Relaxed surfaces of Te3Cs4Rb10Si4F24 (R-3m)

Miller indices refer to the conventional cell with roughly a = 6.0 Å, c = 105.2 Å. A slab's termination, or an adsorbate's site, needn't be the most stable one. Unless it was free, the lattice is the bulk crystal's, which may come from another functional.

A (0001) slab (4 Cs, 24 F, 10 Rb, 4 Si and 3 Te atoms), relaxed in r2SCAN with the first 33 atoms held:
45
Lattice="6.0263 0 0 -3.0131 5.2189 0 0 0 48.9572" pbc="T T F"
Cs 0 3.479 13.51
Te 3.013 1.74 14.996
Cs 0 0 16.36
Rb 3.013 1.74 18.923
F 0 1.391 19.198
F -1.808 4.523 19.198
F 1.808 4.523 19.198
Si 0 0 20.175
F 1.202 0.694 21.152
F 4.824 0.694 21.152
F 3.013 3.83 21.152
Rb 0 3.479 21.356
Rb 0 0 23.799
F -1.201 2.786 23.998
F 1.201 2.786 23.998
F 0 4.866 23.998
Si 0 3.479 24.978
F 0 2.091 25.957
F -1.203 4.174 25.957
F 1.203 4.174 25.957
Rb 3.013 1.74 26.15
Rb 0 3.479 28.616
Te 3.013 1.74 29.845
Rb 0 0 31.074
Rb 3.013 1.74 33.54
F 0 1.389 33.733
F -1.811 4.525 33.733
F 1.811 4.525 33.733
Si 0 0 34.712
F 1.201 0.694 35.692
F 4.825 0.694 35.692
F 3.013 3.832 35.692
Rb 0 3.479 35.891
Cs 0 0 8.072
Te 0 3.479 9.536
Cs 3.013 1.74 11.049
Rb 0 0 38.326
F -1.201 2.786 38.529
F 1.201 2.786 38.529
F 0 4.866 38.529
Si 0 3.479 39.527
F 0 2.081 40.478
F -1.211 4.178 40.478
F 1.211 4.178 40.478
Rb 3.013 1.74 40.563

A (0001) slab (4 Cs, 24 F, 10 Rb, 4 Si and 3 Te atoms), relaxed in r2SCAN:
45
Lattice="6.0263 0 0 -3.0131 5.2189 0 0 0 49.05" pbc="T T F"
Cs 0 0 8.212
Te 0 3.479 9.668
Cs 3.013 1.74 11.051
Rb 0 3.479 13.607
F 1.808 1.044 13.885
F 4.218 1.044 13.885
F 3.013 3.131 13.885
Si 3.013 1.74 14.863
F 3.013 0.351 15.839
F 1.811 2.434 15.839
F 4.216 2.434 15.839
Rb 0 0 16.042
Rb 3.013 1.74 18.486
F 0 1.387 18.683
F -1.812 4.525 18.683
F 1.812 4.525 18.683
Si 0 0 19.663
F 1.203 0.694 20.642
F 4.824 0.694 20.642
F 3.013 3.83 20.642
Rb 0 3.479 20.833
Rb 0 0 23.3
Te 0 3.479 24.525
Rb 3.013 1.74 25.75
Rb 0 3.479 28.217
F 1.81 1.045 28.408
F 4.216 1.045 28.408
F 3.013 3.128 28.408
Si 3.013 1.74 29.387
F 3.013 0.353 30.367
F 1.812 2.433 30.367
F 4.214 2.433 30.367
Rb 0 0 30.564
Rb 3.013 1.74 33.008
F 0 1.389 33.211
F -1.811 4.525 33.211
F 1.811 4.525 33.211
Si 0 0 34.187
F 1.205 0.696 35.165
F 4.821 0.696 35.165
F 3.013 3.827 35.165
Rb 0 3.479 35.443
Cs 0 0 37.999
Te 0 3.479 39.382
Cs 3.013 1.74 40.838

A (10-17) slab (12 Cs, 72 F, 30 Rb, 12 Si and 9 Te atoms), relaxed in r2SCAN:
135
Lattice="6.0263 0 0 -3.0131 37.1897 0 0 0 28.9519" pbc="T T F"
Cs 3.013 9.197 7.866
Cs 0 3.573 7.978
Rb 0 14.832 8.513
Rb 0 25.106 8.496
Rb 3.013 30.422 8.532
F 1.215 0.742 8.588
F 4.811 0.742 8.588
F 3.013 15.177 8.635
Rb 3.013 19.98 8.611
Rb 0 35.557 8.561
F 1.802 17.266 8.705
F 4.224 17.266 8.705
F 0 20.278 8.724
F -1.212 22.371 8.706
F 1.212 22.371 8.706
F 0 30.729 8.661
F -1.21 32.824 8.666
F 1.21 32.824 8.666
F 3.013 35.848 8.681
Te 3.013 5.466 9.212
Te 0 11.101 9.219
Si 0 0.097 9.574
Si 3.013 16.54 9.637
Te 3.013 26.891 9.578
Si 0 32.123 9.617
Si 0 21.682 9.665
F 0 1.523 10.506
Cs 0 7.397 10.549
F 1.809 15.819 10.613
F 4.218 15.819 10.613
F -1.202 31.43 10.614
F 1.202 31.43 10.614
F 0 33.508 10.618
F -1.812 36.634 10.6
F 1.812 36.634 10.6
Rb 3.013 1.885 10.737
Cs 3.013 12.859 10.714
F 3.013 17.894 10.676
F -1.201 20.996 10.67
F 1.201 20.996 10.67
F 0 23.076 10.65
Rb 0 28.665 10.822
Rb 3.013 33.851 10.835
Rb 0 18.24 10.901
Rb 3.013 23.39 10.877
Cs 3.013 5.451 13.066
Cs 0 10.935 13.127
Rb 0 0.146 13.225
Rb 3.013 16.468 13.311
Rb 0 21.681 13.319
Rb 3.013 26.864 13.28
Rb 0 32.163 13.261
F 3.013 0.476 13.443
F 1.808 2.551 13.431
F 4.218 2.551 13.431
F 3.013 22.016 13.528
F -1.81 24.096 13.514
F 1.81 24.096 13.514
F 3.013 32.49 13.481
F -1.812 34.57 13.469
F 1.812 34.57 13.469
F 0 16.845 13.559
F -1.202 18.922 13.551
F 1.202 18.922 13.551
Si 3.013 1.865 14.416
Te 0 7.275 14.428
Te 3.013 12.826 14.524
Si 0 18.235 14.536
Si 3.013 23.408 14.499
Te 0 28.645 14.476
Si 3.013 33.883 14.453
F 1.811 1.179 15.401
F 4.215 1.179 15.401
F 3.013 3.256 15.393
F -1.81 33.195 15.438
F 1.81 33.195 15.438
F 3.013 35.275 15.424
F -1.205 17.55 15.52
F 1.205 17.55 15.52
F 0 19.625 15.509
F -1.812 22.721 15.483
F 1.812 22.721 15.483
F 3.013 24.801 15.471
Rb 0 3.633 15.641
Rb 0 35.61 15.633
Rb 3.013 19.955 15.727
Rb 0 25.128 15.691
Rb 3.013 30.427 15.672
Cs 3.013 9.166 15.825
Cs 0 14.65 15.886
Rb 3.013 1.861 18.051
Rb 3.013 23.44 18.117
Rb 0 28.625 18.13
Rb 3.013 33.901 18.075
Cs 0 7.242 18.238
Rb 0 18.216 18.215
F 0 2.207 18.276
F 1.204 4.282 18.339
F 4.822 4.282 18.339
F 0 23.783 18.334
F -1.202 25.861 18.338
F 1.202 25.861 18.338
F 0 34.215 18.302
F -1.201 36.295 18.282
F 1.201 36.295 18.282
Cs 3.013 12.704 18.402
F 3.013 18.578 18.446
F 1.812 20.656 18.352
F 4.215 20.656 18.352
Si 0 3.561 19.315
Si 0 25.168 19.335
Si 0 35.609 19.287
Si 3.013 20.004 19.378
Te 3.013 30.4 19.374
Te 3.013 9 19.732
Te 0 14.635 19.739
F 1.211 2.835 20.247
F 4.815 2.835 20.247
F -1.212 34.92 20.246
F 1.212 34.92 20.246
F 0 37.012 20.228
Rb 0 0.121 20.341
F 0 4.924 20.317
F 3.013 21.442 20.271
F -1.21 24.467 20.286
F 1.21 24.467 20.286
F 0 26.562 20.291
Rb 3.013 5.269 20.439
F 1.798 19.359 20.364
F 4.229 19.359 20.364
Rb 0 21.734 20.391
Rb 3.013 26.869 20.42
Rb 0 32.185 20.456
Cs 3.013 16.528 20.974
Cs 0 10.904 21.086

A (1 0 -1 10) slab (12 Cs, 72 F, 30 Rb, 12 Si and 9 Te atoms), relaxed in r2SCAN with the first 65 atoms held:
135
Lattice="6.0263 0 0 0 39.2099 0 0 0 31.4636" pbc="T T F"
F 3.013 26.308 12.465
F 1.812 24.244 12.711
F 4.214 24.244 12.711
Rb 0 26.636 12.694
Cs 3.013 6.682 12.867
Te 3.013 14.325 12.965
F 0 21.23 13.038
F 1.205 19.171 13.284
F 4.821 19.171 13.284
Rb 3.013 21.568 13.262
Rb 0 1.433 13.524
F 1.808 3.831 13.502
F 4.218 3.831 13.502
F 3.013 1.772 13.749
Te 0 8.676 13.821
Cs 0 16.32 13.919
Rb 3.013 35.575 14.092
F 1.201 37.968 14.075
F 4.825 37.968 14.075
F 0 35.904 14.321
Si 3.013 3.263 14.56
Cs 3.013 10.78 14.721
Rb 0 30.39 14.718
Si 0 37.397 15.131
Rb 3.013 25.302 15.296
F 1.203 27.699 15.276
F 4.824 27.699 15.276
F 3.013 4.757 15.373
F 0 25.636 15.524
F 1.811 2.696 15.615
F 4.216 2.696 15.615
Rb 0 5.158 15.563
Te 3.013 32.264 15.732
F 1.811 22.621 15.848
F 4.216 22.621 15.848
Rb 0 20.16 15.901
F 0 38.891 15.94
F 3.013 20.561 16.091
Rb 3.013 0.015 16.168
F 1.203 36.828 16.188
F 4.824 36.828 16.188
Si 0 27.13 16.332
Cs 3.013 14.537 16.743
Rb 0 34.137 16.745
Si 3.013 22.054 16.904
F 0 28.623 17.142
F 1.201 26.559 17.389
F 4.825 26.559 17.389
Rb 3.013 28.952 17.371
Cs 0 8.997 17.544
Te 0 16.641 17.643
F 3.013 23.545 17.715
Rb 0 23.884 17.939
F 1.808 21.487 17.961
F 4.218 21.487 17.961
Rb 3.013 3.749 18.202
F 1.205 6.146 18.18
F 4.821 6.146 18.18
F 0 4.087 18.426
Te 3.013 10.992 18.498
Cs 3.013 18.635 18.596
F 1.812 1.074 18.752
F 4.214 1.074 18.752
Rb 0 37.891 18.769
F 3.013 38.219 18.998
Cs 0 4.069 7.868
F 1.215 1.404 8.851
F 4.812 1.404 8.851
Te 3.013 5.953 9.127
Rb 3.013 38.307 9.053
F 0 38.558 9.179
F 1.803 35.626 9.469
F 4.223 35.626 9.469
Rb 0 33.266 9.579
F 3.013 33.546 9.705
Si 0 0.878 9.907
Cs 0 7.941 9.918
Rb 3.013 28.072 10.093
Si 3.013 35.04 10.494
F 1.802 25.391 10.609
F 4.224 25.391 10.609
F 0 2.397 10.67
Rb 0 23.03 10.753
Rb 3.013 2.757 10.909
F 3.013 23.314 10.859
F 1.201 0.345 11
F 4.825 0.345 11
Te 0 29.917 11.028
F 1.212 20.313 11.182
F 4.814 20.313 11.182
F 3.013 36.531 11.329
Rb 3.013 17.876 11.411
F 0 18.237 11.429
Rb 0 36.875 11.542
Si 3.013 24.814 11.639
F 1.811 34.468 11.566
F 4.216 34.468 11.566
Cs 0 12.294 11.99
Rb 3.013 31.789 12.103
Si 0 19.741 12.208
Si 0 5.577 19.255
Rb 3.013 32.738 19.361
Cs 0 13.023 19.473
Si 3.013 0.503 19.824
Rb 0 27.652 19.921
F 1.811 30.059 19.898
F 4.216 30.059 19.898
F 0 7.08 20.034
Rb 3.013 7.441 20.052
F 3.013 27.996 20.134
F 1.212 5.004 20.281
F 4.814 5.004 20.281
Te 0 34.61 20.436
F 1.201 24.972 20.464
F 4.825 24.972 20.464
F 3.013 2.003 20.605
Rb 3.013 22.56 20.555
Rb 0 2.287 20.711
F 0 22.92 20.794
F 1.802 39.136 20.855
F 4.224 39.136 20.855
Si 3.013 29.487 20.969
Rb 3.013 36.455 21.37
Cs 0 17.376 21.546
Si 0 24.439 21.557
F 3.013 30.981 21.758
Rb 0 31.261 21.885
F 1.803 28.901 21.995
F 4.223 28.901 21.995
Te 3.013 19.364 22.337
F 0 25.969 22.284
Rb 3.013 26.22 22.411
F 1.215 23.913 22.613
F 4.812 23.913 22.613
Cs 0 21.248 23.595

A (1 0 -1 28) slab (16 Cs, 96 F, 40 Rb, 16 Si and 12 Te atoms), relaxed in r2SCAN:
180
Lattice="6.0263 0 0 0 60.0618 0 0 0 28.537" pbc="T T F"
F 1.225 9.06 8.422
F 4.801 9.06 8.422
F 1.224 0.708 8.667
F 4.802 0.708 8.667
Cs 3.013 19.735 8.887
Cs 3.013 15.381 8.95
Cs 3.013 24.604 9.03
Te 0 17.529 9.181
F 1.224 35.791 9.159
F 4.802 35.791 9.159
F 1.225 43.891 9.203
F 4.801 43.891 9.203
Cs 3.013 29.011 9.348
Rb 3.013 11.018 9.542
Te 0 26.778 9.491
Rb 3.013 7.151 9.62
Si 0 9.093 9.567
F 0 10.791 9.567
F 0 7.398 9.666
Si 0 0.731 9.814
F 0 2.428 9.829
Rb 3.013 2.67 9.752
Rb 3.013 58.849 9.834
Rb 3.013 54.244 9.883
F 0 59.097 9.897
Rb 3.013 50.269 10.103
Te 0 52.256 10.106
Rb 3.013 33.759 10.171
F 0 34.024 10.24
Si 0 35.719 10.304
Si 0 43.919 10.349
Rb 3.013 45.852 10.294
Rb 3.013 37.643 10.39
Rb 3.013 41.995 10.41
F 0 42.225 10.443
F 0 45.617 10.356
F 0 37.408 10.462
F 1.201 9.129 10.808
F 4.826 9.129 10.808
F 1.202 0.757 11.055
F 4.824 0.757 11.055
F 1.812 13.311 11.054
F 4.214 13.311 11.054
F 1.817 4.953 11.316
F 4.209 4.953 11.316
F 1.204 35.644 11.542
F 4.822 35.644 11.542
F 1.201 43.952 11.59
F 4.825 43.952 11.59
F 1.816 48.122 11.859
F 4.211 48.122 11.859
Te 3.013 22.094 11.999
Cs 0 19.844 12.134
F 1.816 39.802 12.06
F 4.21 39.802 12.06
F 3.013 15.078 12.167
Rb 0 15.51 12.245
Si 3.013 13.388 12.256
Rb 0 11.307 12.427
F 3.013 11.688 12.353
Cs 0 24.383 12.407
Si 3.013 4.991 12.523
F 3.013 6.688 12.474
Rb 0 7.085 12.549
F 3.013 3.293 12.58
Rb 0 2.906 12.684
Cs 0 28.743 12.722
Te 3.013 31.073 12.66
Te 3.013 56.598 12.714
Rb 0 58.742 12.789
F 3.013 49.86 13.013
Rb 0 54.478 12.954
F 3.013 46.466 13.126
Si 3.013 48.163 13.065
Rb 0 50.236 13.103
Cs 0 33.296 13.215
Rb 0 46.073 13.227
F 3.013 38.102 13.263
Si 3.013 39.803 13.269
F 3.013 41.499 13.273
Rb 0 41.888 13.335
Rb 0 37.658 13.367
F 1.811 13.447 13.454
F 4.215 13.447 13.454
F 1.81 5.029 13.719
F 4.217 5.029 13.719
F 1.207 17.641 14.075
F 4.82 17.641 14.075
F 1.201 9.242 14.273
F 4.825 9.242 14.273
F 1.812 48.201 14.264
F 4.214 48.201 14.264
F 1.807 39.803 14.462
F 4.22 39.803 14.462
F 1.204 52.415 14.818
F 4.823 52.415 14.818
F 1.202 43.996 15.083
F 4.824 43.996 15.083
Rb 3.013 15.555 15.202
Rb 3.013 19.785 15.17
Rb 3.013 11.37 15.31
F 0 15.944 15.264
Si 0 17.641 15.268
F 0 19.341 15.274
Cs 3.013 24.147 15.322
Rb 3.013 7.207 15.434
F 0 10.977 15.411
F 0 7.583 15.524
Si 0 9.28 15.472
Rb 3.013 2.965 15.583
Rb 3.013 58.763 15.748
Te 0 0.845 15.823
Cs 3.013 28.7 15.815
Te 0 26.371 15.877
Rb 3.013 54.537 15.853
Rb 3.013 50.358 15.988
Si 0 52.452 16.014
F 0 54.15 15.957
Cs 3.013 33.06 16.13
Rb 3.013 46.136 16.11
F 0 50.755 16.063
F 0 45.756 16.184
Rb 3.013 41.934 16.292
Si 0 44.055 16.281
Cs 3.013 37.599 16.403
F 0 42.365 16.37
F 1.197 17.641 16.477
F 4.829 17.641 16.477
Te 0 35.349 16.538
F 1.198 9.321 16.678
F 4.829 9.321 16.678
F 1.812 13.492 16.947
F 4.214 13.492 16.947
F 1.809 21.799 16.995
F 4.217 21.799 16.995
F 1.196 52.49 17.221
F 4.83 52.49 17.221
F 1.201 44.132 17.483
F 4.826 44.132 17.483
F 1.811 56.686 17.482
F 4.216 56.686 17.482
F 1.812 48.314 17.729
F 4.214 48.314 17.729
F 3.013 15.218 18.094
Rb 0 15.448 18.127
Rb 0 19.8 18.147
F 3.013 20.035 18.075
Rb 0 11.592 18.243
F 3.013 11.826 18.181
Si 3.013 13.524 18.188
Si 3.013 21.724 18.233
F 3.013 23.419 18.297
Te 3.013 5.187 18.431
Rb 0 7.174 18.434
Rb 0 23.684 18.366
F 3.013 58.408 18.64
Rb 0 3.199 18.654
F 3.013 55.015 18.708
Si 3.013 56.713 18.723
Rb 0 58.656 18.703
Rb 0 54.774 18.785
F 3.013 50.045 18.871
Rb 0 50.293 18.916
Te 3.013 30.665 19.046
Rb 0 46.425 18.995
F 3.013 46.652 18.97
Si 3.013 48.35 18.97
Cs 0 28.432 19.189
F 1.788 13.552 19.334
F 4.238 13.552 19.334
F 1.789 21.652 19.378
F 4.238 21.652 19.378
Te 3.013 39.914 19.356
Cs 0 32.839 19.507
Cs 0 42.063 19.587
Cs 0 37.708 19.65
F 1.789 56.735 19.87
F 4.237 56.735 19.87
F 1.788 48.384 20.115
F 4.239 48.384 20.115

A (0001) slab (8 Cs, 48 F, 20 Rb, 8 Si and 6 Te atoms), relaxed in r2SCAN with the first 46 atoms held:
90
Lattice="6.0263 0 0 -3.0131 5.2189 0 0 0 84.1895" pbc="T T F"
Te 0 3.479 24.525
Rb 3.013 1.74 25.754
Rb 0 3.479 28.22
F 1.811 1.045 28.413
F 4.216 1.045 28.413
F 3.013 3.128 28.413
Si 3.013 1.74 29.392
F 3.013 0.353 30.372
F 1.812 2.433 30.372
F 4.214 2.433 30.372
Rb 0 0 30.571
Rb 3.013 1.74 33.014
F 0 1.388 33.218
F -1.811 4.525 33.218
F 1.811 4.525 33.218
Si 0 0 34.195
F 1.205 0.696 35.172
F 4.821 0.696 35.172
F 3.013 3.827 35.172
Rb 0 3.479 35.447
Cs 0 0 38.01
Te 0 3.479 39.373
Cs 3.013 1.74 40.86
Cs 0 3.479 43.33
Te 3.013 1.74 44.816
Cs 0 0 46.18
Rb 3.013 1.74 48.742
F 0 1.391 49.017
F -1.808 4.523 49.017
F 1.808 4.523 49.017
Si 0 0 49.995
F 1.202 0.694 50.972
F 4.824 0.694 50.972
F 3.013 3.83 50.972
Rb 0 3.479 51.175
Rb 0 0 53.619
F -1.201 2.786 53.817
F 1.201 2.786 53.817
F 0 4.866 53.817
Si 0 3.479 54.797
F 0 2.091 55.776
F -1.203 4.174 55.776
F 1.203 4.174 55.776
Rb 3.013 1.74 55.969
Rb 0 3.479 58.435
Te 3.013 1.74 59.665
Cs 0 0 8.212
Te 0 3.479 9.668
Cs 3.013 1.74 11.051
Rb 0 3.479 13.607
F 1.808 1.044 13.885
F 4.218 1.044 13.885
F 3.013 3.131 13.885
Si 3.013 1.74 14.863
F 3.013 0.351 15.839
F 1.811 2.434 15.839
F 4.216 2.434 15.839
Rb 0 0 16.042
Rb 3.013 1.74 18.486
F 0 1.387 18.683
F -1.812 4.525 18.683
F 1.812 4.525 18.683
Si 0 0 19.663
F 1.203 0.694 20.642
F 4.824 0.694 20.642
F 3.013 3.83 20.642
Rb 0 3.479 20.833
Rb 0 0 23.3
Rb 0 0 60.89
Rb 3.013 1.74 63.357
F 0 1.389 63.548
F -1.81 4.525 63.548
F 1.81 4.525 63.548
Si 0 0 64.527
F 1.201 0.693 65.507
F 4.825 0.693 65.507
F 3.013 3.832 65.507
Rb 0 3.479 65.704
Rb 0 0 68.147
F -1.203 2.785 68.35
F 1.203 2.785 68.35
F 0 4.868 68.35
Si 0 3.479 69.326
F 0 2.088 70.304
F -1.205 4.175 70.304
F 1.205 4.175 70.304
Rb 3.013 1.74 70.583
Cs 0 3.479 73.138
Te 3.013 1.74 74.522
Cs 0 0 75.977

A (0001) slab (8 Cs, 48 F, 20 Rb, 8 Si and 6 Te atoms), relaxed in r2SCAN with the first 50 atoms held:
90
Lattice="6.0263 0 0 -3.0131 5.2189 0 0 0 84.0968" pbc="T T F"
Rb 0 0 23.799
F -1.201 2.786 23.998
F 1.201 2.786 23.998
F 0 4.866 23.998
Si 0 3.479 24.978
F 0 2.091 25.957
F -1.203 4.174 25.957
F 1.203 4.174 25.957
Rb 3.013 1.74 26.15
Rb 0 3.479 28.616
Te 3.013 1.74 29.845
Rb 0 0 31.074
Rb 3.013 1.74 33.54
F 0 1.389 33.733
F -1.811 4.525 33.733
F 1.811 4.525 33.733
Si 0 0 34.712
F 1.201 0.694 35.692
F 4.825 0.694 35.692
F 3.013 3.832 35.692
Rb 0 3.479 35.891
Rb 0 0 38.334
F -1.202 2.785 38.538
F 1.202 2.785 38.538
F 0 4.868 38.538
Si 0 3.479 39.515
F 0 2.088 40.492
F -1.205 4.175 40.492
F 1.205 4.175 40.492
Rb 3.013 1.74 40.767
Cs 0 3.479 43.33
Te 3.013 1.74 44.693
Cs 0 0 46.18
Cs 3.013 1.74 48.649
Te 0 0 50.136
Cs 0 3.479 51.5
Rb 0 0 54.062
F -1.205 2.784 54.337
F 1.205 2.784 54.337
F 0 4.871 54.337
Si 0 3.479 55.314
F 0 2.091 56.291
F -1.202 4.174 56.291
F 1.202 4.174 56.291
Rb 3.013 1.74 56.495
Rb 0 3.479 58.939
F 1.812 1.046 59.137
F 4.214 1.046 59.137
F 3.013 3.127 59.137
Si 3.013 1.74 60.117
Cs 0 0 8.072
Te 0 3.479 9.536
Cs 3.013 1.74 11.049
Cs 0 3.479 13.51
Te 3.013 1.74 14.996
Cs 0 0 16.36
Rb 3.013 1.74 18.923
F 0 1.391 19.198
F -1.808 4.523 19.198
F 1.808 4.523 19.198
Si 0 0 20.175
F 1.202 0.694 21.152
F 4.824 0.694 21.152
F 3.013 3.83 21.152
Rb 0 3.479 21.356
F 3.013 0.351 61.096
F 1.811 2.434 61.096
F 4.216 2.434 61.096
Rb 0 0 61.289
Rb 3.013 1.74 63.755
Te 0 0 64.984
Rb 0 3.479 66.214
Rb 0 0 68.68
F -1.203 2.785 68.873
F 1.203 2.785 68.873
F 0 4.868 68.873
Si 0 3.479 69.852
F 0 2.092 70.832
F -1.201 4.173 70.832
F 1.201 4.173 70.832
Rb 3.013 1.74 71.03
Rb 0 3.479 73.465
F 1.812 1.046 73.668
F 4.214 1.046 73.668
F 3.013 3.127 73.668
Si 3.013 1.74 74.667
F 3.013 0.342 75.618
F 1.803 2.439 75.618
F 4.224 2.439 75.618
Rb 0 0 75.703
